Relaxed surfaces of ScZr7C8 (Fm-3m)

Miller indices refer to the conventional cell with roughly a = 9.4 Å. A slab's termination, or an adsorbate's site, needn't be the most stable one. Unless it was free, the lattice is the bulk crystal's, which may come from another functional.

A (100) slab (24 C, 3 Sc and 21 Zr atoms), relaxed in r2SCAN with the first 16 atoms held:
48
Lattice="6.6551 0 0 0 6.6551 0 0 0 26.7753" pbc="T T F"
Zr 0 0 12.206
Zr 3.328 0 12.206
C 1.656 1.656 12.206
C 4.999 1.656 12.206
Zr 0 3.328 12.206
Sc 3.328 3.328 12.206
C 1.656 4.999 12.206
C 4.999 4.999 12.206
C 0 0 14.548
C 3.328 0 14.559
Zr 1.664 1.664 14.559
Zr 4.991 1.664 14.559
C 0 3.328 14.559
C 3.328 3.328 14.569
Zr 1.664 4.991 14.559
Zr 4.991 4.991 14.559
C 1.678 1.678 7.532
C 4.977 1.678 7.532
C 1.678 4.977 7.532
C 4.977 4.977 7.532
Sc 0 0 7.556
Zr 3.328 0 7.558
Zr 0 3.328 7.558
Zr 3.328 3.328 7.574
C 3.328 0 9.822
C 0 3.328 9.822
C 3.328 3.328 9.819
C 0 0 9.867
Zr 1.661 1.661 9.865
Zr 4.994 1.661 9.865
Zr 1.661 4.994 9.865
Zr 4.994 4.994 9.865
Sc 0 0 16.893
Zr 3.328 0 16.899
C 1.672 1.672 16.937
C 4.983 1.672 16.937
Zr 0 3.328 16.899
Zr 3.328 3.328 16.893
C 1.672 4.983 16.937
C 4.983 4.983 16.937
C 3.328 0 19.222
Zr 1.659 1.659 19.184
Zr 4.996 1.659 19.184
C 0 3.328 19.222
Zr 1.659 4.996 19.184
Zr 4.996 4.996 19.184
C 0 0 19.29
C 3.328 3.328 19.264
